Relaxed structures: P63/mmc Zr3Al3C5(0001) on Pnma SrZnO2(100)

4 cells of Zr3Al3C5(0001) on 1 of SrZnO2(100), with [11-20] along [010]; the film is strained by −0.3% and −2.3% in the plane and +0.9% along its normal. The learned potential PET-MAD placed the film on the substrate, for up to three pairs of terminations. DFT then relaxed up to 6 Å on each side of the interface, with the rest of the substrate held and the rest of the film rigid, and the same atoms of each slab alone.

The interface (12 Al, 20 C, 28 O, 14 Sr, 14 Zn and 12 Zr atoms), relaxed in r2SCAN+rVV10:
100
Lattice="3.3329 0 0 0 11.318 0 0 0 50.4" pbc="T T F"
O 0.835 5.927 7.509
Zn 2.503 6.968 7.601
Sr 2.502 4.058 8.17
O 2.496 8.292 8.875
O 0.835 2.784 9.276
Zn 2.501 9.787 10.066
Sr 0.833 7.146 10.304
O 2.5 5.163 10.444
O 0.834 10.802 10.495
Sr 2.5 1.43 10.754
Zn 0.834 4.127 10.775
O 2.498 8.424 11.689
O 0.832 2.889 12.232
Sr 0.833 9.835 13.013
Zn 2.5 7.133 13.126
O 2.5 0.456 13.332
O 0.833 6.115 13.446
Zn 0.833 1.474 13.652
Sr 2.5 4.171 13.724
O 2.5 8.575 14.547
O 0.833 2.743 15.126
Sr 0.833 7.147 15.949
Zn 2.5 9.844 16.021
O 2.5 5.202 16.227
O 0.833 10.861 16.341
Zn 0.833 4.185 16.547
Sr 2.5 1.488 16.62
O 2.5 8.402 17.442
O 0.833 2.916 18.022
Sr 0.833 9.83 18.844
Zn 2.5 7.133 18.917
O 2.5 0.456 19.123
O 0.833 6.115 19.237
Zn 0.833 1.474 19.443
Sr 2.5 4.171 19.515
O 2.5 8.575 20.338
O 0.833 2.743 20.917
Sr 0.833 7.147 21.74
Zn 2.5 9.844 21.812
O 2.5 5.202 22.018
O 0.833 10.861 22.132
Zn 0.833 4.172 22.284
Sr 2.5 1.466 22.426
O 2.5 8.411 23.223
O 0.834 2.911 23.758
Zn 2.502 7.231 24.744
Sr 0.835 9.879 24.717
O 2.5 0.553 24.944
Sr 2.5 4.218 25.102
O 0.835 6.144 25.079
Zn 0.834 1.55 25.315
O 2.503 8.611 26.151
O 0.833 3.071 26.541
Sr 0.837 7.296 27.386
Zn 0.84 3.227 28.322
O 2.505 6.422 28.881
Al 2.51 6.34 30.581
Al 0.844 3.529 30.703
Al 2.511 0.766 30.845
Al 0.845 9.202 30.833
C 0.845 11.114 31.333
C 2.511 8.28 31.437
C 0.844 5.426 31.524
C 2.511 2.596 31.566
Zr 2.511 4.492 32.966
Zr 0.844 7.268 32.985
Zr 0.844 1.698 33.075
Zr 2.511 10.133 33.075
C 2.511 0.71 34.328
C 0.844 3.544 34.324
C 2.511 6.382 34.292
C 0.844 9.21 34.293
Zr 2.511 2.618 35.712
Zr 0.844 5.437 35.687
Zr 2.511 8.252 35.694
Zr 0.845 11.092 35.712
C 0.844 1.662 37.101
C 2.511 4.492 37.101
C 0.844 7.321 37.101
C 2.511 10.151 37.101
Zr 2.512 0.727 38.367
Zr 0.846 3.557 38.367
Zr 2.512 6.386 38.367
Zr 0.846 9.216 38.367
C 2.511 2.61 39.8
C 0.845 5.439 39.8
C 2.511 8.268 39.8
C 0.845 11.098 39.8
Al 0.844 1.671 40.689
Al 2.511 4.5 40.689
Al 0.844 7.33 40.689
Al 2.511 10.159 40.689
C 0.841 1.676 42.656
C 2.507 4.505 42.656
C 0.841 7.335 42.656
C 2.507 10.164 42.656
Al 2.507 2.602 42.879
Al 0.841 5.432 42.879
Al 2.507 8.261 42.879
Al 0.841 11.091 42.879

The slab of Pnma SrZnO2(100) alone (28 O, 14 Sr and 14 Zn atoms), relaxed in r2SCAN+rVV10:
56
Lattice="3.3329 0 0 0 11.318 0 0 0 33.6" pbc="T T F"
O 0.835 5.927 6.58
Zn 2.503 6.968 6.672
Sr 2.502 4.058 7.24
O 2.496 8.292 7.945
O 0.835 2.784 8.346
Zn 2.501 9.787 9.136
Sr 0.833 7.146 9.375
O 2.5 5.163 9.514
O 0.834 10.802 9.566
Sr 2.5 1.43 9.824
Zn 0.834 4.127 9.846
O 2.498 8.424 10.759
O 0.832 2.889 11.302
Sr 0.833 9.835 12.084
Zn 2.5 7.133 12.196
O 2.5 0.456 12.402
O 0.833 6.115 12.516
Zn 0.833 1.474 12.722
Sr 2.5 4.171 12.795
O 2.5 8.575 13.617
O 0.833 2.743 14.197
Sr 0.833 7.147 15.019
Zn 2.5 9.844 15.091
O 2.5 5.202 15.298
O 0.833 10.861 15.412
Zn 0.833 4.185 15.618
Sr 2.5 1.488 15.69
O 2.5 8.402 16.513
O 0.833 2.916 17.092
Sr 0.833 9.83 17.915
Zn 2.5 7.133 17.987
O 2.5 0.456 18.193
O 0.833 6.115 18.307
Zn 0.833 1.474 18.513
Sr 2.5 4.171 18.586
O 2.5 8.575 19.408
O 0.833 2.743 19.988
Sr 0.833 7.147 20.81
Zn 2.5 9.844 20.883
O 2.5 5.202 21.089
O 0.833 10.861 21.203
Zn 0.833 4.164 21.366
Sr 2.5 1.471 21.512
O 2.499 8.434 22.308
O 0.833 2.893 22.835
Zn 2.5 7.199 23.765
Sr 0.833 9.896 23.766
O 2.5 0.522 24.034
O 0.833 6.164 24.106
Sr 2.5 4.187 24.191
Zn 0.833 1.543 24.454
O 2.5 8.547 25.262
O 0.833 3.046 25.641
Sr 0.833 7.269 26.357
Zn 0.833 4.355 26.923
O 2.499 5.396 27.023

The strained slab of P63/mmc Zr3Al3C5(0001) alone (12 Al, 20 C and 12 Zr atoms), relaxed in r2SCAN+rVV10:
44
Lattice="3.3329 0 0 0 11.318 0 0 0 25.6" pbc="T T F"
Al 2.511 0.712 6.753
Al 0.844 3.542 6.753
Al 2.511 6.371 6.753
Al 0.844 9.2 6.753
C 2.511 2.608 7.323
C 0.844 5.437 7.323
C 2.511 8.267 7.323
C 0.844 11.096 7.323
Zr 0.844 1.645 9.016
Zr 2.51 4.475 9.016
Zr 0.844 7.304 9.016
Zr 2.51 10.134 9.016
C 2.51 0.711 10.254
C 0.844 3.54 10.254
C 2.51 6.37 10.254
C 0.844 9.199 10.254
Zr 2.51 2.6 11.655
Zr 0.844 5.43 11.655
Zr 2.51 8.259 11.655
Zr 0.844 11.089 11.655
C 0.843 1.657 13.052
C 2.51 4.487 13.052
C 0.843 7.316 13.052
C 2.51 10.146 13.052
Zr 2.511 0.723 14.318
Zr 0.845 3.552 14.318
Zr 2.511 6.382 14.318
Zr 0.845 9.211 14.318
C 2.511 2.605 15.751
C 0.844 5.434 15.751
C 2.511 8.264 15.751
C 0.844 11.093 15.751
Al 0.844 1.666 16.64
Al 2.51 4.495 16.64
Al 0.844 7.325 16.64
Al 2.51 10.154 16.64
C 0.84 1.671 18.607
C 2.506 4.5 18.607
C 0.84 7.33 18.607
C 2.506 10.159 18.607
Al 2.506 2.597 18.83
Al 0.84 5.427 18.83
Al 2.506 8.256 18.83
Al 0.84 11.086 18.83

The interface (12 Al, 20 C, 28 O, 14 Sr, 14 Zn and 12 Zr atoms), relaxed in r2SCAN+rVV10:
100
Lattice="3.3329 0 0 0 11.318 0 0 0 48" pbc="T T F"
O 2.501 0.58 6.529
Sr 0.835 10.023 6.751
Zn 0.835 1.593 6.912
O 2.5 8.606 7.707
O 0.831 2.663 8.386
Sr 0.831 7.117 9.131
Zn 2.5 9.799 9.282
O 0.833 10.814 9.358
O 2.499 5.305 9.538
Zn 0.834 4.197 9.571
Sr 2.499 1.556 9.789
O 2.496 8.426 10.646
O 0.832 2.927 11.19
Zn 2.5 7.133 12.073
Sr 0.832 9.834 12.052
O 2.5 0.456 12.279
O 0.833 6.115 12.393
Zn 0.833 1.474 12.599
Sr 2.5 4.171 12.671
O 2.5 8.575 13.494
O 0.833 2.743 14.073
Sr 0.833 7.147 14.896
Zn 2.5 9.844 14.968
O 2.5 5.202 15.174
O 0.833 10.861 15.288
Zn 0.833 4.185 15.494
Sr 2.5 1.488 15.567
O 2.5 8.402 16.389
O 0.833 2.916 16.969
Sr 0.833 9.83 17.791
Zn 2.5 7.133 17.864
O 2.5 0.456 18.07
O 0.833 6.115 18.184
Zn 0.833 1.474 18.39
Sr 2.5 4.171 18.462
O 2.5 8.575 19.285
O 0.833 2.743 19.864
Sr 0.833 7.147 20.687
Zn 2.5 9.844 20.759
O 2.5 5.202 20.965
O 0.833 10.861 21.079
Sr 2.5 1.496 21.281
Zn 0.833 4.232 21.274
O 2.5 8.376 22.199
O 0.833 2.95 22.702
Sr 0.833 9.771 23.543
O 2.5 0.467 23.849
Zn 2.5 7.146 23.859
Zn 0.833 1.536 23.982
O 0.833 6.054 23.967
Sr 2.5 4.165 24.304
O 2.499 8.771 25.037
O 0.834 2.605 25.599
Sr 2.5 0.939 26.387
Zn 2.5 8.652 26.842
O 0.834 10.972 27.508
Al 2.501 8.239 29.224
Al 0.834 10.993 29.221
Al 0.834 5.386 29.42
Al 2.501 2.538 29.468
C 0.834 3.495 29.968
C 2.501 6.304 30.009
C 2.501 0.662 30.065
C 0.834 9.147 30.156
Zr 0.834 1.569 31.643
Zr 0.834 7.319 31.58
Zr 2.501 10.088 31.56
Zr 2.501 4.453 31.676
C 2.501 2.548 32.899
C 0.834 5.372 32.893
C 2.501 8.207 32.886
C 0.834 11.044 32.904
Zr 2.501 0.648 34.289
Zr 0.834 3.488 34.302
Zr 2.501 6.334 34.284
Zr 0.834 9.149 34.279
C 0.834 1.604 35.688
C 2.5 4.434 35.688
C 0.834 7.263 35.688
C 2.5 10.092 35.688
Zr 2.502 2.539 36.953
Zr 0.836 5.368 36.953
Zr 2.502 8.198 36.953
Zr 0.836 11.027 36.953
C 2.501 0.657 38.386
C 0.835 3.486 38.386
C 2.501 6.316 38.386
C 0.835 9.145 38.386
Al 0.834 1.595 39.276
Al 2.501 4.425 39.276
Al 0.834 7.254 39.276
Al 2.501 10.084 39.276
C 0.831 1.59 41.242
C 2.497 4.42 41.242
C 0.831 7.249 41.242
C 2.497 10.079 41.242
Al 2.497 0.664 41.466
Al 0.831 3.493 41.466
Al 2.497 6.323 41.466
Al 0.831 9.152 41.466

The slab of Pnma SrZnO2(100) alone (28 O, 14 Sr and 14 Zn atoms), relaxed in r2SCAN+rVV10:
56
Lattice="3.3329 0 0 0 11.318 0 0 0 33.6" pbc="T T F"
O 2.501 0.58 6.649
Sr 0.835 10.023 6.872
Zn 0.835 1.593 7.033
O 2.5 8.606 7.828
O 0.831 2.663 8.506
Sr 0.831 7.117 9.252
Zn 2.5 9.799 9.402
O 0.833 10.814 9.479
Zn 0.834 4.197 9.692
O 2.499 5.305 9.658
Sr 2.499 1.556 9.91
O 2.496 8.426 10.767
O 0.832 2.927 11.311
Zn 2.5 7.133 12.193
Sr 0.832 9.834 12.172
O 2.5 0.456 12.399
O 0.833 6.115 12.514
Zn 0.833 1.474 12.72
Sr 2.5 4.171 12.792
O 2.5 8.575 13.615
O 0.833 2.743 14.194
Sr 0.833 7.147 15.017
Zn 2.5 9.844 15.089
O 2.5 5.202 15.295
O 0.833 10.861 15.409
Zn 0.833 4.185 15.615
Sr 2.5 1.488 15.688
O 2.5 8.402 16.51
O 0.833 2.916 17.09
Sr 0.833 9.83 17.912
Zn 2.5 7.133 17.985
O 2.5 0.456 18.191
O 0.833 6.115 18.305
Zn 0.833 1.474 18.511
Sr 2.5 4.171 18.583
O 2.5 8.575 19.406
O 0.833 2.743 19.985
Sr 0.833 7.147 20.808
Zn 2.5 9.844 20.88
O 2.5 5.202 21.086
O 0.833 10.861 21.2
Sr 2.5 1.493 21.403
Zn 0.833 4.226 21.391
O 2.499 8.394 22.295
O 0.833 2.913 22.822
Sr 0.833 9.779 23.675
O 0.833 6.026 23.939
Zn 2.5 7.131 23.906
O 2.499 0.506 24.134
Zn 0.833 1.537 24.174
Sr 2.499 4.208 24.312
O 2.499 8.668 25.093
O 0.833 2.724 25.762
Zn 2.5 9.733 26.564
Sr 2.499 1.304 26.69
O 0.833 10.736 26.969

The interface (12 Al, 20 C, 28 O, 14 Sr, 14 Zn and 12 Zr atoms), relaxed in r2SCAN+rVV10:
100
Lattice="3.3329 0 0 0 11.318 0 0 0 48" pbc="T T F"
O 0.835 5.927 6.721
Zn 2.503 6.968 6.813
Sr 2.502 4.058 7.382
O 2.496 8.292 8.087
O 0.835 2.784 8.487
Zn 2.501 9.787 9.277
Sr 0.833 7.146 9.516
O 2.5 5.163 9.656
O 0.834 10.802 9.707
Sr 2.5 1.43 9.965
Zn 0.834 4.127 9.987
O 2.498 8.424 10.9
O 0.832 2.889 11.444
Sr 0.833 9.835 12.225
Zn 2.5 7.133 12.337
O 2.5 0.456 12.543
O 0.833 6.115 12.657
Zn 0.833 1.474 12.864
Sr 2.5 4.171 12.936
O 2.5 8.575 13.758
O 0.833 2.743 14.338
Sr 0.833 7.147 15.16
Zn 2.5 9.844 15.233
O 2.5 5.202 15.439
O 0.833 10.861 15.553
Sr 2.5 1.488 15.831
Zn 0.833 4.185 15.759
O 2.5 8.402 16.654
O 0.833 2.916 17.233
Zn 2.5 7.133 18.128
Sr 0.833 9.83 18.056
O 2.5 0.456 18.334
O 0.833 6.115 18.448
Zn 0.833 1.474 18.655
Sr 2.5 4.171 18.727
O 2.5 8.575 19.549
O 0.833 2.743 20.129
Sr 0.833 7.147 20.951
Zn 2.5 9.844 21.024
O 2.5 5.202 21.23
O 0.833 10.861 21.344
Zn 0.833 4.167 21.524
Sr 2.499 1.472 21.65
O 2.499 8.424 22.426
O 0.832 2.889 22.994
Zn 2.498 7.162 23.859
Sr 0.832 9.864 23.89
O 2.498 0.494 24.16
O 0.832 6.125 24.191
Sr 2.498 4.172 24.385
Zn 0.832 1.501 24.568
O 2.498 8.516 25.338
O 0.831 2.976 25.792
Sr 0.831 7.252 26.444
O 2.496 5.324 27.077
Zn 0.828 4.051 27.251
Al 2.494 5.331 28.916
Al 2.492 10.918 29.21
Al 0.826 2.366 29.273
C 0.827 4.323 29.365
C 2.493 1.485 29.494
C 2.492 7.194 29.472
Al 0.825 8.133 29.493
C 0.826 10.031 29.487
Al 0.826 4.336 31.347
Al 2.492 1.489 31.443
Al 2.492 7.109 31.436
Al 0.826 10.038 31.451
C 0.826 2.448 32.292
C 2.493 5.252 32.283
C 0.826 8.099 32.269
C 2.492 10.935 32.336
Zr 2.493 3.392 33.716
Zr 0.826 6.208 33.734
Zr 2.492 9.046 33.733
Zr 0.826 0.565 33.751
C 2.492 1.495 35.05
C 0.826 4.325 35.05
C 2.492 7.154 35.05
C 0.826 9.984 35.05
Zr 0.827 2.433 36.447
Zr 2.493 5.263 36.447
Zr 0.827 8.092 36.447
Zr 2.493 10.922 36.447
C 0.826 0.543 37.853
C 2.493 3.372 37.853
C 0.826 6.202 37.853
C 2.493 9.031 37.853
Zr 2.492 1.478 39.081
Zr 0.825 4.307 39.081
Zr 2.492 7.137 39.081
Zr 0.825 9.966 39.081
C 0.832 2.44 40.859
C 2.498 5.269 40.859
C 0.832 8.099 40.859
C 2.498 10.928 40.859
Al 0.83 0.542 41.323
Al 2.497 3.371 41.323
Al 0.83 6.201 41.323
Al 2.497 9.03 41.323

The strained slab of P63/mmc Zr3Al3C5(0001) alone (12 Al, 20 C and 12 Zr atoms), relaxed in r2SCAN+rVV10:
44
Lattice="3.3329 0 0 0 11.318 0 0 0 25.6" pbc="T T F"
Al 0.823 2.42 6.76
Al 2.49 5.25 6.76
Al 0.823 8.079 6.76
Al 2.49 10.908 6.76
C 2.49 1.498 6.976
C 0.824 4.327 6.976
C 2.49 7.157 6.976
C 0.823 9.986 6.976
Al 2.491 1.49 8.945
Al 0.825 4.32 8.945
Al 2.491 7.149 8.945
Al 0.825 9.979 8.945
C 0.825 2.432 9.831
C 2.491 5.262 9.831
C 0.825 8.091 9.831
C 2.491 10.921 9.831
Zr 0.825 0.551 11.262
Zr 2.492 3.381 11.262
Zr 0.825 6.21 11.262
Zr 2.492 9.04 11.262
C 2.492 1.488 12.582
C 0.825 4.317 12.582
C 2.492 7.146 12.582
C 0.825 9.976 12.582
Zr 0.826 2.426 13.979
Zr 2.493 5.255 13.979
Zr 0.826 8.085 13.979
Zr 2.493 10.914 13.979
C 0.826 0.535 15.385
C 2.492 3.364 15.385
C 0.826 6.194 15.385
C 2.492 9.023 15.385
Zr 2.491 1.47 16.613
Zr 0.825 4.299 16.613
Zr 2.491 7.129 16.613
Zr 0.825 9.958 16.613
C 0.831 2.432 18.392
C 2.498 5.261 18.392
C 0.831 8.091 18.392
C 2.498 10.92 18.392
Al 0.83 0.534 18.855
Al 2.496 3.363 18.855
Al 0.83 6.193 18.855
Al 2.496 9.022 18.855
